Relaxed structures: P-31m SrSb2O6(11-20) on I41/amd TaBO4(110)

1 cell of SrSb2O6(11-20) on 2 of TaBO4(110), with [0001] along [001]; the film is strained by +2.6% and −4.2% in the plane and +1.4% along its normal. The learned potential PET-MAD placed the film on the substrate, for up to three pairs of terminations. DFT then relaxed up to 6 Å on each side of the interface, with the rest of the substrate held and the rest of the film rigid, and the same atoms of each slab alone.

The interface (16 B, 106 O, 14 Sb, 7 Sr and 16 Ta atoms), relaxed in r2SCAN+rVV10:
159
Lattice="2.9092 4.6516 0 -7.4377 4.6516 0 0 0 50.4" pbc="T T F"
O -1.278 1.042 7.275
O -0.968 3.603 7.264
O -3.542 5.694 7.275
O -3.233 8.255 7.264
B -1.131 2.325 8.002
B -3.395 6.976 8.002
Ta -4.851 4.652 8.258
Ta 0.322 4.652 8.258
O -2.373 2.049 8.889
O 0.099 2.61 8.903
O -4.637 6.701 8.889
O -2.165 7.262 8.903
O -3.457 4.28 9.606
O 1.716 4.28 9.606
O -6.249 5.027 9.6
O -1.075 5.027 9.6
B -0.001 0.002 10.391
Ta -3.718 2.327 10.355
Ta 1.455 2.328 10.355
B -2.265 4.653 10.391
O -0.147 1.224 11.163
O -2.112 3.428 11.157
O -2.412 5.875 11.163
O -4.376 8.079 11.157
O -4.699 3.426 11.771
O 0.475 3.426 11.771
O -5.001 5.877 11.768
O 0.172 5.877 11.768
Ta -1.132 2.326 12.556
B -4.851 4.652 12.556
B 0.322 4.652 12.556
Ta -3.396 6.977 12.556
O -6.026 4.253 13.341
O -0.853 4.253 13.341
O -3.676 5.05 13.341
O 1.498 5.05 13.341
O 0.279 1.928 13.964
O -2.544 2.724 13.964
O -1.985 6.579 13.964
O -4.808 7.376 13.964
Ta 0 0 14.749
B -3.719 2.326 14.749
B 1.455 2.326 14.749
Ta -2.264 4.652 14.749
O -3.875 3.557 15.534
O 1.298 3.557 15.534
O -5.827 5.746 15.534
O -0.653 5.746 15.534
O -0.976 1.095 16.157
O -1.288 3.557 16.157
O -3.24 5.746 16.157
O -3.553 8.209 16.157
B -1.132 2.326 16.942
Ta -4.851 4.652 16.942
Ta 0.322 4.652 16.942
B -3.396 6.977 16.942
O -2.307 1.927 17.728
O 0.043 2.724 17.728
O -4.572 6.579 17.728
O -2.221 7.376 17.728
O -3.44 4.253 18.35
O 1.734 4.253 18.35
O -6.262 5.05 18.35
O -1.089 5.05 18.35
B 0 0 19.135
Ta -3.719 2.326 19.135
Ta 1.455 2.326 19.135
B -2.264 4.652 19.135
O -0.159 1.236 19.923
O -2.108 3.427 19.926
O -2.424 5.875 19.909
O -4.374 8.069 19.911
O -4.684 3.412 20.539
O 0.47 3.453 20.542
O -5.003 5.877 20.541
O 0.142 5.902 20.591
Ta -1.121 2.351 21.345
B -4.866 4.641 21.324
Ta -3.392 6.97 21.31
B 0.284 4.66 21.358
O -6.035 4.232 22.07
O -3.689 5.021 22.117
O 1.487 5.078 22.143
O -0.853 4.229 22.172
O 0.317 1.969 22.684
O -1.955 6.433 22.681
O -2.544 2.733 22.824
O -4.703 7.336 22.756
Ta -0.027 0.043 23.475
B -5.914 6.904 23.543
B -0.854 6.885 23.492
Ta -2.39 4.649 23.577
O -4.249 3.465 24.121
O -5.848 5.633 24.244
O 1.505 3.462 24.371
O -0.6 5.745 24.376
O -0.636 1.118 25.025
O -3.363 5.598 25.067
O -2.096 3.514 25.37
Sb -2.187 1.582 25.951
Sb -4.059 3.964 25.986
Sr -5.223 7.225 26.441
O -5.905 3.759 26.706
O -0.943 6.803 26.8
O 0.98 4.72 27.234
O -1.283 2.536 27.564
O -3.848 4.869 27.744
O -6.363 5.997 28.147
Sb -5.561 4.28 28.633
Sr -1.504 4.883 28.594
Sb -0.808 1.032 28.66
O -4.562 8.552 29.118
O -2.141 7.288 29.596
O 0.531 5.396 29.817
O -0.277 2.115 30.291
O -4.994 5.099 30.362
O -2.58 3.653 30.675
Sb -1.912 1.908 31.345
Sb -4.436 3.49 31.343
Sr -5.441 7.349 31.346
O -0.859 6.397 32.014
O 1.491 4.936 32.368
O -3.198 7.869 32.368
O -1.211 2.788 33.001
O -3.96 4.506 33.001
O -6.299 5.979 33.356
Sb -0.717 1.164 34.025
Sb -5.631 4.234 34.026
Sr -1.723 5.024 34.027
O -4.578 8.723 34.695
O 0.521 5.543 35.049
O -2.227 7.261 35.049
O -0.241 2.18 35.682
O -4.929 5.114 35.682
O -2.58 3.653 36.038
Sb -1.912 1.908 36.707
Sb -4.436 3.49 36.706
Sr -5.441 7.349 36.709
O -0.859 6.397 37.376
O 1.491 4.936 37.73
O -3.198 7.869 37.73
O -1.196 2.795 38.353
O -3.948 4.513 38.358
O -6.271 6.012 38.764
Sb -0.709 1.186 39.389
Sb -5.609 4.246 39.392
Sr -1.781 4.921 39.512
O -4.56 8.753 40.068
O 0.476 5.499 40.305
O -2.261 7.197 40.311
O -0.371 2.227 41.071
O -4.82 5.004 41.074
O -2.648 3.531 41.874
Sr -5.365 7.453 42.033
Sb -2.053 1.63 42.077
Sb -4.616 3.229 42.078
O -1.033 6.106 42.615
O 1.625 4.959 43.105
O -3.228 7.989 43.113

The strained slab of P-31m SrSb2O6(11-20) alone (42 O, 14 Sb and 7 Sr atoms), relaxed in r2SCAN+rVV10:
63
Lattice="2.9092 4.6516 0 -7.4377 4.6516 0 0 0 32" pbc="T T F"
O -0.126 2.207 6.938
O -4.941 5.216 6.936
O -2.26 4.15 7.649
Sb -1.638 2.3 7.97
Sb -4.195 3.899 7.969
O -0.695 6.653 7.973
Sr -5.436 7.341 8.076
O 1.362 5.141 8.915
O -2.954 7.841 8.915
O -1.125 2.882 9.778
O -3.898 4.618 9.776
O -6.322 5.929 9.939
Sr -1.572 5.251 10.281
Sb -0.734 1.141 10.634
Sb -5.633 4.206 10.633
O -4.632 8.629 11.138
O 0.512 5.543 11.647
O -2.218 7.253 11.646
O -0.204 2.07 12.313
O -5.032 5.089 12.313
O -2.566 3.665 12.643
Sb -1.898 1.92 13.313
Sb -4.421 3.501 13.311
Sr -5.427 7.361 13.314
O -0.844 6.409 13.982
O 1.506 4.947 14.336
O -3.183 7.881 14.336
O -1.196 2.8 14.969
O -3.946 4.517 14.969
O -6.284 5.99 15.325
Sb -0.703 1.175 15.993
Sb -5.617 4.245 15.994
Sr -1.708 5.035 15.995
O -4.563 8.735 16.663
O 0.535 5.555 17.017
O -2.213 7.273 17.017
O -0.227 2.192 17.651
O -4.915 5.126 17.651
O -2.566 3.665 18.006
Sb -1.898 1.92 18.675
Sb -4.421 3.501 18.674
Sr -5.427 7.361 18.677
O -0.844 6.409 19.344
O 1.506 4.947 19.698
O -3.183 7.881 19.698
O -1.181 2.807 20.322
O -3.933 4.524 20.326
O -6.256 6.023 20.732
Sb -0.694 1.198 21.357
Sb -5.594 4.258 21.36
Sr -1.767 4.932 21.48
O -4.545 8.764 22.036
O 0.491 5.511 22.273
O -2.246 7.209 22.279
O -0.356 2.238 23.039
O -4.805 5.015 23.042
O -2.633 3.543 23.843
Sb -2.038 1.641 24.044
Sb -4.601 3.241 24.046
Sr -5.35 7.465 24.001
O -1.018 6.118 24.583
O 1.639 4.971 25.073
O -3.213 8 25.081
